Relaxed point defects in PAsB2 (I-42d)

Each is one defect in a periodic cell, named by the atoms that it adds and removes. Nearby atoms may have rearranged, and its site needn't be the most stable one. Unless it was free, the lattice is the bulk crystal's, which may come from another functional.

One P vacancy (As20B40P19, charge -1), loosely relaxed in r2SCAN+rVV10:
79
Lattice="4.6522 0 9.2903 -9.3044 4.6522 0 -4.6522 -9.3044 0" pbc="T T T"
As -11.761 -2.473 0.037
As -2.181 -2.169 0.032
B -8.231 -3.503 1.148
B -3.507 -3.43 1.146
B -10.438 -1.208 1.147
B -5.715 -1.153 1.14
B -5.687 -5.853 1.155
B -10.412 -5.819 1.157
B -8.263 1.197 1.155
B -3.53 1.16 1.155
B -4.002 -8.614 1.328
B -0.707 -0.771 1.321
As -6.962 -4.675 2.293
As -2.325 -4.652 2.318
P -9.317 -2.334 2.297
P -4.622 -2.314 2.302
As -6.977 0.021 2.278
P -4.642 2.322 2.29
P -4.692 -7.055 2.357
As -11.671 -4.697 2.352
P 0.023 -2.281 2.361
As -2.295 0.028 2.374
B -5.793 -3.397 3.444
B -8.141 -1.235 3.44
B -8.142 -5.903 3.466
B -3.494 -5.932 3.468
B -10.491 -3.394 3.461
B -1.166 -3.388 3.486
B -3.473 -1.255 3.494
B -5.805 1.236 3.459
B -1.203 1.278 3.573
B -8.116 3.352 3.555
P -2.325 -6.975 4.635
As -4.66 -4.661 4.635
As -9.311 -4.648 4.603
P -6.953 -2.3 4.579
As -9.297 -0.001 4.632
As -4.643 0.004 4.643
P -6.966 2.278 4.641
P -7.001 -6.957 4.682
P -2.323 -2.332 4.663
As 0.01 -0.01 4.684
B -8.02 -3.445 5.709
B -5.919 3.451 5.739
B -3.378 -8.137 5.819
B -5.926 -5.8 5.825
B -1.246 -5.823 5.792
B -3.403 -3.505 5.817
B -5.9 -1.157 5.799
B -1.25 -1.164 5.841
B -8.045 1.138 5.816
B -3.413 1.182 5.824
P -7.028 -4.601 6.93
As -9.263 -2.347 6.909
P 2.389 -0.029 6.927
As -4.682 2.367 6.944
As -4.648 -6.974 6.97
P -2.307 -4.674 6.969
As -4.668 -2.337 6.973
As 0.03 -2.328 6.985
P -6.973 -0.009 6.985
P -2.338 0.016 6.981
B -0.778 -8.558 7.979
B -8.517 -5.352 7.981
B -3.429 -5.79 8.136
B 1.172 -5.765 8.127
B -5.838 -3.6 8.13
B -1.145 -3.59 8.133
B -3.506 -1.071 8.132
B 1.197 -1.04 8.125
B -5.817 1.115 8.13
B -1.213 1.137 8.137
As -2.158 -7.125 9.248
P -4.639 -4.689 9.283
P 0.048 -4.648 9.285
As -2.32 -2.331 9.28
P -4.688 -0.004 9.284
P 0.002 0.036 9.278
As -2.473 2.469 9.253

One P vacancy (As20B40P19, charge -2, atomic moments summing to 0.5 μB), loosely relaxed in r2SCAN+rVV10:
79
Lattice="4.6522 0 9.2903 -9.3044 4.6522 0 -4.6522 -9.3044 0" pbc="T T T"
As -11.678 -2.38 0.041
As -2.182 -2.182 0.044
B -8.233 -3.493 1.147
B -5.709 -1.153 1.143
B -10.375 -1.149 1.124
B -10.409 -5.806 1.153
B -5.706 -5.845 1.153
B -3.508 -3.437 1.154
B -8.235 1.211 1.157
B -3.557 1.179 1.176
B -4.227 -8.806 1.324
B -0.797 -0.846 1.371
P -4.72 -7.11 2.301
As -11.738 -4.698 2.283
As -6.963 -4.669 2.294
As -2.316 -4.667 2.312
P -9.316 -2.318 2.288
P -4.624 -2.319 2.306
As -6.973 0.022 2.283
P -4.658 2.337 2.301
P 0.012 -2.317 2.383
As -2.342 0.026 2.403
B -3.501 -5.974 3.432
B -10.521 -3.396 3.42
B -5.795 -3.397 3.446
B -8.137 -1.237 3.446
B -8.147 -5.896 3.468
B -1.166 -3.417 3.503
B -3.493 -1.26 3.512
B -5.812 1.244 3.468
B -8.123 3.349 3.549
B -1.214 1.277 3.576
P -2.326 -6.986 4.629
As -4.655 -4.678 4.616
As -9.326 -4.64 4.585
P -6.943 -2.293 4.578
P -6.973 2.284 4.638
P -7.005 -6.948 4.686
P -2.315 -2.337 4.663
As -9.294 -0.016 4.658
As -4.649 0.01 4.655
As 0.018 -0.006 4.69
B -8.013 -3.433 5.694
B -5.92 3.448 5.735
B -3.357 -8.139 5.842
B -5.924 -5.798 5.829
B -1.245 -5.847 5.814
B -3.392 -3.513 5.802
B -1.242 -1.163 5.841
B -5.899 -1.15 5.807
B -8.04 1.148 5.821
B -3.407 1.182 5.831
P -7.016 -4.578 6.924
As -9.236 -2.358 6.94
As -4.67 2.371 6.939
As -4.643 -6.969 6.976
P -2.309 -4.676 6.974
As -4.652 -2.335 6.961
As 0.037 -2.322 6.994
P -6.965 0.008 6.987
P -2.323 0.017 6.98
P 2.43 -0.033 6.957
B -0.606 -8.684 7.942
B -8.56 -5.273 7.92
B 1.2 -5.738 8.13
B -5.829 -3.556 8.119
B -1.14 -3.589 8.136
B -3.49 -1.064 8.125
B 1.212 -1.037 8.139
B -5.799 1.126 8.13
B -1.192 1.125 8.142
B -3.463 -5.752 8.15
As -2.222 -7.072 9.257
P -4.658 -4.657 9.278
P 0.048 -4.651 9.288
As -2.314 -2.328 9.281
P -4.645 0.03 9.281
P 0.012 0.038 9.285
As -2.435 2.457 9.251

One As vacancy (As19B40P20, charge -1, atomic moments summing to 0.9 μB), loosely relaxed in r2SCAN+rVV10:
79
Lattice="4.6522 0 9.2903 -9.3044 4.6522 0 -4.6522 -9.3044 0" pbc="T T T"
As -11.632 -2.332 0.004
P -9.303 0.007 0.002
As -6.974 2.323 0.001
P -9.295 4.649 0.007
B -3.58 -8.142 1.173
B -10.392 -5.809 1.173
B -5.719 -5.814 1.152
B -8.228 -3.49 1.157
B -3.578 -3.487 1.161
B -10.381 -1.164 1.161
B -5.727 -1.162 1.16
B -1.077 -1.16 1.168
B -8.236 1.174 1.173
B -3.584 1.157 1.161
P -4.658 -6.988 2.328
As -6.974 -4.659 2.317
As -2.328 -4.657 2.323
P -9.302 -2.329 2.32
P -4.649 -2.325 2.322
As -6.978 0.006 2.324
As -2.311 0.003 2.336
P -4.656 2.327 2.324
As -11.66 -4.645 2.364
P -0.01 -2.298 2.357
B -1.233 1.326 3.403
B -8.142 -5.907 3.489
B -3.491 -5.914 3.485
B -10.466 -3.394 3.484
B -5.815 -3.404 3.483
B -1.172 -3.401 3.486
B -8.139 -1.252 3.484
B -3.485 -1.253 3.486
B -5.826 1.261 3.493
B -8.119 3.382 3.486
P -2.325 -6.988 4.643
As -9.306 -4.654 4.644
As -4.656 -4.668 4.645
P -6.974 -2.329 4.642
P -2.324 -2.328 4.646
As -9.296 0.005 4.644
As -4.652 0 4.643
P -2.313 2.307 4.635
P -6.994 2.351 4.657
B -3.316 -8.108 5.834
B -5.911 -5.833 5.802
B -1.243 -5.813 5.8
B -8.052 -3.495 5.805
B -3.409 -3.503 5.8
B -5.904 -1.163 5.808
B -8.048 1.169 5.81
B -3.395 1.157 5.801
B -5.9 3.489 5.816
B -1.313 -1.247 5.851
As -4.652 -7.021 6.925
As 0.002 -2.311 6.945
P -2.305 -0.008 6.938
P -6.975 -4.663 6.963
P -2.323 -4.659 6.961
As -9.302 -2.332 6.966
As -4.65 -2.33 6.966
P -6.976 0.001 6.966
P 2.326 0.004 6.953
As -4.642 2.323 6.961
B -1.154 -8.241 8.139
B -3.498 -5.747 8.113
B 1.164 -5.727 8.129
B -5.82 -3.583 8.129
B -1.153 -3.578 8.122
B -3.481 -1.067 8.121
B 1.162 -1.069 8.12
B -5.813 1.077 8.13
B -1.164 1.064 8.118
B -3.488 3.574 8.133
As -2.325 -6.987 9.286
P -4.66 -4.662 9.289
P 0.003 -4.651 9.282
As -2.32 -2.327 9.282
As 2.327 -2.322 9.287
P 0.001 -0.001 9.281

One As vacancy (As19B40P20, charge -2, atomic moments summing to 0.5 μB), loosely relaxed in r2SCAN+rVV10:
79
Lattice="4.6522 0 9.2903 -9.3044 4.6522 0 -4.6522 -9.3044 0" pbc="T T T"
As -6.976 -6.986 0.006
As -11.633 -2.337 0.009
As -2.328 -2.317 0.003
P -9.307 -0.003 0.001
P -9.301 4.644 0.013
B -3.583 -8.149 1.181
B -10.385 -5.81 1.168
B -5.707 -5.823 1.163
B -8.228 -3.493 1.156
B -3.581 -3.49 1.162
B -10.389 -1.162 1.167
B -5.729 -1.165 1.159
B -1.073 -1.167 1.18
B -3.576 1.145 1.17
B -8.252 1.166 1.165
P -4.664 -7.004 2.35
As -6.975 -4.665 2.32
As -2.329 -4.651 2.332
P -9.307 -2.333 2.319
P -4.649 -2.326 2.324
As -6.981 0.004 2.318
P -4.652 2.319 2.326
As -11.661 -4.666 2.361
P 0.016 -2.302 2.356
As -2.291 0.005 2.362
B -8.143 -5.912 3.496
B -3.494 -5.912 3.483
B -10.477 -3.4 3.487
B -5.817 -3.407 3.485
B -1.167 -3.385 3.482
B -8.145 -1.255 3.483
B -3.474 -1.264 3.484
B -5.816 1.248 3.5
B -1.21 1.305 3.454
B -8.099 3.344 3.458
P -2.328 -6.977 4.642
As -9.31 -4.655 4.644
As -4.661 -4.673 4.648
P -6.977 -2.329 4.642
As -9.296 0.015 4.637
As -4.641 -0.012 4.638
P -6.993 2.341 4.635
P -2.315 2.3 4.639
P -2.3 -2.303 4.655
B -5.922 -5.834 5.807
B -1.242 -5.803 5.798
B -8.054 -3.495 5.807
B -3.399 -3.495 5.779
B -5.906 -1.162 5.807
B -1.297 -1.185 5.816
B -8.05 1.179 5.806
B -3.401 1.155 5.805
B -5.914 3.489 5.806
B -3.319 -8.07 5.857
As -4.655 -7.008 6.938
As -0.02 -2.282 6.914
P -2.303 -0.02 6.926
P -6.978 -4.665 6.966
P -2.32 -4.646 6.957
As -9.304 -2.328 6.966
As -4.643 -2.33 6.956
P -6.979 0.007 6.962
P 2.316 0.003 6.951
As -4.654 2.32 6.959
B -1.158 -8.241 8.137
B -3.49 -5.734 8.116
B 1.165 -5.726 8.132
B -5.816 -3.582 8.125
B -1.14 -3.568 8.111
B -3.493 -1.056 8.118
B 1.154 -1.075 8.116
B -5.82 1.075 8.135
B -1.171 1.062 8.116
B -3.496 3.572 8.133
P -4.652 -4.663 9.283
P -0.002 -4.651 9.282
As -2.324 -2.325 9.272
P -0.001 -0.002 9.28
As -2.325 2.317 9.288

One B vacancy (As20B39P20, charge -3), relaxed in r2SCAN+rVV10:
79
Lattice="4.6522 0 9.2903 -9.3044 4.6522 0 -4.6522 -9.3044 0" pbc="T T T"
As -6.959 -6.992 0.001
P -9.306 -4.651 0.003
P -4.647 -4.681 0.004
As -6.978 -2.331 0.002
As -2.33 -2.333 0.011
P -9.301 0.01 0.009
As -6.969 2.349 0
As -11.69 -2.403 0.095
B -10.379 -1.159 1.137
B -1.058 -1.158 1.13
B -10.37 -5.809 1.187
B -5.719 -5.831 1.191
B -8.246 -3.481 1.17
B -3.589 -3.507 1.16
B -5.725 -1.166 1.162
B -8.222 1.18 1.153
B -3.569 1.154 1.168
As -11.694 -4.572 2.223
P -4.627 -6.994 2.327
As -6.982 -4.654 2.313
As -2.326 -4.665 2.319
P -9.319 -2.318 2.318
P -4.648 -2.336 2.318
As -6.976 0.005 2.317
As -2.297 0.001 2.317
P -9.291 2.344 2.312
P -4.644 2.323 2.31
B -8.146 -5.904 3.487
B -3.517 -5.896 3.497
B -10.478 -3.417 3.472
B -5.818 -3.403 3.488
B -1.157 -3.395 3.467
B -8.14 -1.257 3.481
B -3.483 -1.257 3.472
B -5.813 1.256 3.481
B -1.17 1.286 3.491
B -8.11 3.419 3.461
P -2.325 -6.978 4.631
As -9.31 -4.644 4.638
P -6.977 -2.329 4.648
P -2.315 -2.326 4.637
As -9.3 0.001 4.641
As -4.652 -0.012 4.636
As 0.002 0.006 4.622
P -6.985 2.339 4.626
As -4.641 -4.642 4.661
P -2.336 2.321 4.652
B -3.409 -8.144 5.793
B -5.913 -5.807 5.813
B -1.246 -5.825 5.808
B -8.049 -3.498 5.815
B -3.392 -3.47 5.819
B -5.904 -1.166 5.816
B -1.245 -1.158 5.802
B -8.035 1.16 5.804
B -3.419 1.153 5.804
B -5.91 3.487 5.799
As -4.649 -6.976 6.966
P -6.975 -4.651 6.983
P -2.317 -4.655 6.967
As -9.296 -2.334 6.983
As -4.65 -2.332 6.982
As 0.006 -2.333 6.963
P -6.986 -0.014 6.981
P -2.326 -0.001 6.964
P 2.318 0.003 6.952
As -4.655 2.314 6.957
B -1.164 -8.269 8.122
B -3.483 -5.725 8.14
B 1.194 -5.748 8.149
B -5.82 -3.561 8.146
B -1.155 -3.589 8.138
B -3.493 -1.066 8.136
B 1.163 -1.077 8.128
B -5.82 1.073 8.131
B -1.167 1.077 8.134
B -3.519 3.571 8.116
P -9.276 -4.638 9.284
P 0.005 0 9.287

One B vacancy (As20B39P20, charge -2, atomic moments summing to 0.6 μB), relaxed in r2SCAN+rVV10:
79
Lattice="4.6522 0 9.2903 -9.3044 4.6522 0 -4.6522 -9.3044 0" pbc="T T T"
P -4.681 -9.275 0.016
P -9.309 -4.645 0.004
As -2.335 -2.336 0.006
P -9.293 0.008 0.002
As -6.963 2.351 0.008
As -11.687 -2.374 0.092
B -10.364 -1.156 1.136
B -1.072 -1.166 1.146
B -10.366 -5.805 1.189
B -5.728 -5.83 1.161
B -8.236 -3.484 1.164
B -3.589 -3.502 1.161
B -5.726 -1.165 1.16
B -8.216 1.178 1.154
B -3.575 1.158 1.165
P -4.677 -7 2.312
As -6.98 -4.658 2.315
As -2.319 -4.665 2.313
As -11.682 -4.583 2.252
P -9.309 -2.322 2.32
P -4.653 -2.335 2.319
As -6.973 0.002 2.32
As -2.322 -0.011 2.318
P -9.29 2.334 2.316
P -4.646 2.326 2.316
B -8.141 -5.907 3.487
B -3.491 -5.932 3.461
B -10.461 -3.422 3.479
B -5.817 -3.409 3.484
B -1.156 -3.399 3.472
B -8.136 -1.256 3.484
B -3.492 -1.257 3.484
B -5.81 1.255 3.484
B -1.173 1.255 3.482
B -8.104 3.407 3.47
P -2.319 -6.989 4.63
As -4.645 -4.665 4.637
As -9.299 -4.646 4.645
P -6.974 -2.332 4.649
P -2.319 -2.33 4.637
As -9.299 -0.002 4.645
As -4.654 -0.004 4.648
As 0.006 -0.009 4.624
P -6.977 2.332 4.634
P -2.333 2.324 4.65
B -3.41 -8.146 5.791
B -5.91 -5.811 5.809
B -1.248 -5.825 5.807
B -8.047 -3.493 5.819
B -3.395 -3.49 5.801
B -5.903 -1.165 5.816
B -1.247 -1.16 5.803
B -8.034 1.161 5.805
B -3.406 1.165 5.812
B -5.901 3.491 5.806
As -4.651 -6.978 6.961
P -2.324 -4.657 6.963
P -6.971 -4.638 6.989
As -9.296 -2.326 6.982
As -4.653 -2.338 6.974
As 0.006 -2.334 6.961
P -6.981 -0.008 6.977
P -2.322 0 6.965
P 2.316 0.002 6.951
As -4.647 2.341 6.981
B -1.175 -8.251 8.119
B -3.496 -5.722 8.132
B 1.195 -5.735 8.143
B -5.817 -3.554 8.15
B -1.16 -3.584 8.131
B -3.489 -1.07 8.127
B 1.162 -1.076 8.126
B -5.812 1.079 8.131
B -1.165 1.081 8.132
B -3.496 3.606 8.152
As -2.328 -6.984 9.28
P 0.004 -4.669 9.284
As -2.326 -2.329 9.288
P 0.002 0 9.286

One interstitial P atom (As20B40P21, charge +1), loosely relaxed in r2SCAN+rVV10:
81
Lattice="4.6522 0 9.2903 -9.3044 4.6522 0 -4.6522 -9.3044 0" pbc="T T T"
P -9.288 -4.66 0
As -11.594 -2.322 0.034
P -9.281 0.004 0
P -4.917 -8.616 0.98
B -5.719 -1.176 1.144
B -3.58 1.148 1.137
B -10.369 -5.81 1.156
B -5.689 -5.793 1.179
B -8.222 -3.492 1.162
B -3.569 -3.492 1.156
B -1.101 -1.206 1.197
B -10.345 -1.147 1.169
B -8.214 1.163 1.15
B -3.319 -7.945 1.495
As -6.974 -4.657 2.319
As -2.295 -4.625 2.319
P -9.278 -2.326 2.328
P -4.658 -2.349 2.305
As -6.963 -0.013 2.301
P -9.268 2.318 2.315
P -4.643 2.311 2.307
As -11.52 -4.669 2.428
As -2.405 -0.023 2.36
P -4.588 -6.807 2.491
B -8.136 -5.915 3.474
B -10.402 -3.388 3.542
B -5.812 -3.408 3.481
B -1.151 -3.386 3.484
B -8.125 -1.25 3.48
B -3.526 -1.304 3.49
B -5.813 1.233 3.461
B -1.171 1.269 3.487
B -8.129 3.398 3.485
B -3.432 -5.777 3.588
P -6.964 -2.329 4.634
P -2.328 -2.333 4.649
As -9.291 -0.004 4.636
As -4.663 -0.036 4.619
As -0.03 -0.006 4.604
P -6.975 2.295 4.621
P -2.323 2.32 4.637
P -2.304 -6.961 4.657
As -9.264 -4.662 4.662
As -4.632 -4.594 4.692
B -3.465 -8.132 5.723
B -3.387 1.088 5.739
B -5.876 -5.81 5.787
B -1.241 -5.81 5.817
B -8.018 -3.5 5.802
B -5.902 -1.178 5.814
B -1.251 -1.171 5.794
B -8.048 1.144 5.807
B -5.912 3.464 5.76
B -3.394 -3.465 5.851
P 2.219 -0.013 6.817
As -4.648 2.205 6.849
P -6.929 -4.657 6.926
As -9.281 -2.34 6.937
As -0.007 -2.349 6.949
As -4.65 -6.984 6.953
P -2.32 -4.658 6.979
As -4.649 -2.319 6.995
P -6.985 -0.031 6.97
P -2.321 -0.02 6.954
B -1.302 -8.249 7.888
B -3.383 3.425 7.944
B -3.488 -5.737 8.129
B -1.159 -3.591 8.13
B -3.483 -1.075 8.138
B 1.143 -1.074 8.083
B -5.803 1.044 8.115
B -1.16 1.064 8.111
B 1.159 -5.762 8.156
B -5.817 -3.6 8.152
P -4.875 4.273 8.637
As 2.309 -2.344 9.236
As -2.294 -7.002 9.273
P 0.015 -4.653 9.284
As -2.317 -2.337 9.285
P 0.001 -0.011 9.262
As -2.306 2.314 9.282

One interstitial P atom (As20B40P21, charge -1), loosely relaxed in r2SCAN+rVV10:
81
Lattice="4.6522 0 9.2903 -9.3044 4.6522 0 -4.6522 -9.3044 0" pbc="T T T"
As -7.012 -7.019 0.011
P -9.284 -4.658 0.001
As -11.562 -2.305 0.001
As -6.978 2.368 0.006
P -1.288 -2.722 0.317
As -3.22 -1.987 0.319
B -10.317 -1.152 1.137
B -3.607 1.131 1.145
B -3.499 -8.092 1.159
B -5.772 -5.883 1.162
B -10.356 -5.813 1.17
B -8.216 -3.503 1.168
B -5.763 -1.176 1.17
B -0.753 -1.097 1.201
B -8.168 1.159 1.178
B -3.875 -3.631 1.256
As -2.301 -4.594 2.247
As -2.296 -0.075 2.246
P -4.623 -6.985 2.308
As -6.987 -4.677 2.339
As -11.584 -4.64 2.339
P -9.276 -2.32 2.325
As -6.958 -0.007 2.346
P -4.636 2.306 2.325
P -4.779 -2.372 2.404
P -9.153 2.35 2.408
B -1.129 1.228 3.446
B -8.135 -5.93 3.492
B -3.462 -5.887 3.453
B -10.438 -3.39 3.495
B -1.128 -3.369 3.475
B -3.509 -1.297 3.455
B -8.136 -1.247 3.505
B -5.788 1.241 3.502
B -5.898 -3.409 3.564
B -8.037 3.406 3.562
P -6.925 -7.002 4.606
P -2.315 -6.97 4.634
As -4.641 -4.657 4.628
P -2.33 -2.331 4.61
As -4.621 -0.017 4.635
As 0.031 -0.007 4.64
As -9.286 -4.657 4.663
P -7.006 -2.319 4.701
As -9.292 0.007 4.655
P -6.912 2.32 4.69
B -3.377 -8.144 5.814
B -5.883 -5.818 5.789
B -1.245 -5.817 5.81
B -8.064 -3.487 5.844
B -3.394 -3.501 5.782
B -5.894 -1.152 5.832
B -1.267 -1.169 5.75
B -8.02 1.168 5.825
B -3.34 1.152 5.755
B -5.866 3.475 5.85
As -0.047 -2.343 6.897
P -2.299 -0.008 6.935
As -4.536 2.333 6.914
As -4.646 -6.977 6.961
As -0.001 -6.979 6.991
P -2.332 -4.667 6.954
P -6.934 -4.645 6.956
As -4.619 -2.338 6.958
P -6.935 0.032 7.012
P 2.334 -0.025 6.995
B 0.947 -0.976 7.992
B -5.555 0.997 8.028
B -3.487 -5.738 8.13
B -5.779 -3.576 8.126
B -1.155 -3.627 8.11
B -3.387 -1.153 8.107
B -1.229 1.135 8.112
B -3.442 3.615 8.118
B -1.161 -8.24 8.163
B 1.191 -5.726 8.156
P -0.068 -4.748 9.282
P -9.192 -4.579 9.278
As -2.284 -2.385 9.284
P -4.493 -0.09 9.255
P -0.115 0.068 9.254

One interstitial As atom (As21B40P20, charge +1), loosely relaxed in r2SCAN+rVV10:
81
Lattice="4.6522 0 9.2903 -9.3044 4.6522 0 -4.6522 -9.3044 0" pbc="T T T"
As -7.033 -6.976 0.031
P -4.706 -4.707 0.016
P -9.282 -4.63 0
As -2.504 -2.528 0.036
As -6.97 -2.322 -0.001
As -11.477 -2.192 0.016
P -4.657 -0.015 0.001
As -6.894 2.327 0
B -8.219 1.229 1.142
B -5.755 -5.856 1.167
B -10.344 -5.791 1.168
B -3.696 -3.597 1.226
B -8.212 -3.477 1.168
B -5.739 -1.162 1.166
B -10.275 -1.081 1.184
B -3.619 1.152 1.179
B -3.338 -7.928 1.328
B -1.393 -1.311 1.383
P -4.649 -6.963 2.348
As -6.978 -4.658 2.329
As -2.305 -4.659 2.329
P -9.265 -2.308 2.334
P -4.688 -2.335 2.345
P -0.026 -2.318 2.328
As -6.98 0.026 2.319
P -4.656 2.331 2.336
As -11.55 -4.65 2.382
As -2.448 0.008 2.424
B -8.135 -5.904 3.487
B -3.454 -5.89 3.488
B -10.414 -3.38 3.519
B -5.827 -3.406 3.496
B -1.166 -3.405 3.507
B -8.122 -1.237 3.495
B -1.179 1.24 3.474
B -5.829 1.263 3.492
B -8.158 3.422 3.475
B -3.566 -1.265 3.554
P -6.963 -6.972 4.63
P -2.31 -6.982 4.645
As -4.587 -4.633 4.606
P -6.966 -2.318 4.649
As -0.029 -0.001 4.62
P -6.987 2.333 4.64
As -9.274 -4.654 4.66
P -2.331 -2.321 4.655
As -9.297 -0.011 4.663
As -4.69 0.006 4.677
B -3.446 -8.14 5.747
B -5.808 -5.815 5.711
B -1.246 -5.829 5.828
B -8.011 -3.499 5.804
B -3.382 -3.489 5.813
B -5.913 -1.16 5.831
B -1.262 -1.157 5.801
B -8.056 1.167 5.814
B -3.403 1.173 5.797
B -5.91 3.505 5.794
P -6.803 -4.638 6.837
As -4.636 -6.976 6.941
P 2.238 0.004 6.875
P -2.322 -4.663 6.979
As -9.256 -2.348 6.993
As -4.61 -2.295 6.963
As -0.03 -2.343 6.957
P -6.979 0 6.975
P -2.315 0.016 6.956
As -4.648 2.358 6.985
B -3.188 3.519 7.919
B -1.348 -8.193 8.072
B -3.5 -5.722 8.13
B -1.175 -3.595 8.141
B -5.756 -3.542 8.116
B 1.122 -1.103 8.121
B -3.46 -1.049 8.129
B -1.132 1.065 8.11
B 1.175 -5.713 8.167
B -5.819 1.052 8.15
P 3.576 -0.606 9
As -8.557 -4.349 9.113
P -4.594 0.046 9.286

One interstitial As atom (As21B40P20, charge +3), loosely relaxed in r2SCAN+rVV10:
81
Lattice="4.6522 0 9.2903 -9.3044 4.6522 0 -4.6522 -9.3044 0" pbc="T T T"
As -7.062 -6.957 0.022
P -4.705 -4.696 0.009
As -2.494 -2.524 0.027
As -11.486 -2.193 0.006
P -4.649 -0.022 0.003
As -6.872 2.288 0.014
B -5.747 -5.856 1.149
B -8.205 1.211 1.149
B -10.332 -5.795 1.167
B -3.686 -3.579 1.227
B -8.207 -3.478 1.169
B -5.731 -1.164 1.162
B -10.278 -1.087 1.188
B -3.613 1.156 1.174
B -1.355 -1.351 1.339
B -3.322 -7.92 1.35
As -6.98 -4.666 2.32
As -2.307 -4.657 2.325
P -9.267 -2.311 2.334
P -0.015 -2.328 2.335
As -6.978 0.012 2.322
P -4.661 2.335 2.344
P -4.663 -6.955 2.351
As -11.529 -4.66 2.402
P -4.702 -2.331 2.351
As -2.451 0.009 2.399
B -8.129 -5.9 3.485
B -3.454 -5.881 3.484
B -10.402 -3.374 3.528
B -5.827 -3.412 3.496
B -1.16 -3.409 3.508
B -3.542 -1.259 3.543
B -8.12 -1.237 3.498
B -1.176 1.219 3.458
B -5.826 1.263 3.49
B -8.149 3.426 3.474
P -6.984 -6.975 4.632
P -2.318 -6.975 4.639
As -4.592 -4.632 4.603
P -6.973 -2.328 4.648
As -0.041 -0.003 4.614
P -6.999 2.329 4.638
As -9.274 -4.647 4.662
P -2.334 -2.323 4.652
As -9.299 -0.012 4.663
As -4.696 0.036 4.689
B -3.463 -8.125 5.726
B -5.807 -5.817 5.705
B -1.241 -5.829 5.826
B -8.011 -3.502 5.816
B -3.381 -3.488 5.811
B -5.904 -1.165 5.824
B -1.258 -1.155 5.791
B -8.056 1.169 5.815
B -3.392 1.179 5.815
B -5.919 3.52 5.775
P -6.813 -4.648 6.832
P 2.199 0.012 6.83
As -4.653 -6.974 6.936
P -2.324 -4.661 6.972
As -9.271 -2.358 7.002
As -4.615 -2.306 6.959
As -0.036 -2.34 6.96
P -6.987 -0.005 6.97
P -2.325 0.013 6.968
As -4.719 2.401 7.04
B -1.383 -8.172 8.02
B -3.162 3.498 7.95
B -3.508 -5.712 8.115
B -1.175 -3.591 8.14
B -5.757 -3.547 8.117
B -3.459 -1.056 8.136
B 1.144 -1.101 8.105
B -1.111 1.044 8.106
B 1.168 -5.717 8.167
B -5.827 1.04 8.162
P 3.559 -0.446 9.037
As -8.456 -4.45 9.22
P -4.635 -4.632 9.287
As -2.322 -2.326 9.288
P -4.599 0.033 9.289

One interstitial As atom (As21B40P20, charge -1), loosely relaxed in r2SCAN+rVV10:
81
Lattice="4.6522 0 9.2903 -9.3044 4.6522 0 -4.6522 -9.3044 0" pbc="T T T"
As -7.014 -7.017 0.011
P -9.284 -4.659 0.001
P -13.843 -4.568 0
As -11.552 -2.302 0
As -6.982 2.374 0.01
As -1.285 -2.714 0.304
As -3.312 -1.956 0.324
B -10.309 -1.152 1.134
B -3.614 1.139 1.144
B -3.488 -8.081 1.155
B -5.771 -5.885 1.16
B -10.356 -5.811 1.171
B -8.215 -3.504 1.166
B -5.773 -1.171 1.174
B -8.164 1.16 1.181
B -3.887 -3.631 1.261
B -0.736 -1.032 1.261
As -2.299 -4.595 2.249
P -4.618 -6.985 2.304
As -6.988 -4.681 2.336
As -11.581 -4.636 2.339
P -9.274 -2.322 2.325
As -2.307 -0.062 2.256
P -4.64 2.309 2.327
P -4.791 -2.373 2.412
As -6.963 -0.005 2.354
P -9.141 2.362 2.424
B -1.127 1.233 3.445
B -8.136 -5.929 3.492
B -3.461 -5.891 3.455
B -10.435 -3.391 3.495
B -1.125 -3.367 3.477
B -8.138 -1.25 3.508
B -3.512 -1.299 3.458
B -5.787 1.241 3.505
B -5.903 -3.418 3.566
B -8.024 3.41 3.573
P -6.919 -6.999 4.603
P -2.312 -6.973 4.635
As -4.638 -4.659 4.627
P -2.331 -2.332 4.608
As -4.62 -0.02 4.636
As 0.034 -0.005 4.639
As -9.288 -4.66 4.667
P -7.009 -2.329 4.698
As -9.292 0.006 4.657
P -6.907 2.318 4.697
B -1.266 -1.169 5.744
B -3.329 1.151 5.744
B -3.376 -8.145 5.817
B -5.883 -5.815 5.789
B -1.243 -5.821 5.812
B -8.066 -3.49 5.847
B -3.39 -3.506 5.78
B -5.894 -1.168 5.82
B -8.018 1.165 5.826
B -5.865 3.47 5.856
As -0.051 -2.344 6.89
P -2.296 -0.009 6.93
As -4.527 2.325 6.904
As -4.646 -6.974 6.96
As -0.002 -6.983 6.996
P -2.329 -4.671 6.953
P -6.938 -4.647 6.96
As -4.615 -2.346 6.951
P -6.932 0.013 6.994
P 2.332 -0.03 7.002
B 0.917 -0.959 7.982
B -5.519 0.936 7.965
B -3.488 -5.737 8.13
B -5.777 -3.579 8.124
B -1.151 -3.631 8.107
B -3.372 -1.17 8.098
B -1.241 1.149 8.106
B -3.45 3.616 8.125
B -1.164 -8.242 8.169
B 1.194 -5.727 8.156
P -4.47 -0.111 9.244
P -0.067 -4.751 9.282
As -2.276 -2.391 9.284
P -0.136 0.088 9.252
